Relaxed structures: Ni(111) on CaF2(111) (fluorite structure)

The metal film is strained to fit the substrate, and the learned potential PET-MAD placed it. DFT then relaxed the substrate's upper half and the film's two nearest planes, with the rest of the film rigid.

The substrate's slab alone (9 Ca and 18 F atoms), relaxed in r2SCAN+rVV10:
27
Lattice="5.7447 3.3167 0 -5.7447 3.3167 0 0 0 27.0431" pbc="T T F"
F -3.825 2.212 5.5
F 0.004 2.212 5.5
F -1.91 5.528 5.5
Ca -3.829 4.42 6.313
Ca 0.001 4.42 6.313
Ca 3.831 4.42 6.313
F -5.742 3.316 7.116
F -1.912 3.316 7.116
F 1.917 3.316 7.116
F -1.914 1.105 8.659
F 1.916 1.105 8.659
F 0.001 4.422 8.659
Ca 0 0 9.454
Ca -1.915 3.317 9.454
Ca 1.915 3.317 9.454
F -3.83 2.211 10.252
F 0 2.211 10.252
F 3.83 2.211 10.252
F -1.917 3.314 11.797
F 1.913 3.314 11.797
F -0.002 6.631 11.797
Ca -0.004 2.21 12.597
Ca 3.825 2.21 12.597
Ca 1.91 5.526 12.597
F 1.911 1.103 13.413
F -0.004 4.42 13.413
F 3.826 4.42 13.413

The strained film alone (28 Ni atoms), relaxed in r2SCAN+rVV10:
28
Lattice="5.7447 3.3167 0 -5.7447 3.3167 0 0 0 27.0431" pbc="T T F"
Ni 0.448 2.057 15.766
Ni -2.014 2.531 15.766
Ni -4.476 3.004 15.766
Ni 4.551 3.478 15.766
Ni 2.09 3.952 15.765
Ni -0.372 4.426 15.765
Ni -2.834 4.9 15.766
Ni 0.174 0.635 17.72
Ni 1.816 2.53 17.72
Ni -0.646 3.004 17.72
Ni -3.108 3.478 17.72
Ni 3.457 4.425 17.72
Ni 0.995 4.899 17.72
Ni -1.467 5.373 17.72
Ni 1.541 1.107 19.686
Ni -0.921 1.581 19.686
Ni -3.383 2.055 19.686
Ni 3.183 3.003 19.686
Ni 0.721 3.476 19.686
Ni -1.741 3.95 19.686
Ni -0.1 5.846 19.686
Ni 0.447 2.055 21.687
Ni -2.015 2.529 21.687
Ni -4.477 3.003 21.687
Ni 4.55 3.476 21.687
Ni 2.088 3.95 21.687
Ni -0.374 4.424 21.687
Ni -2.836 4.898 21.687
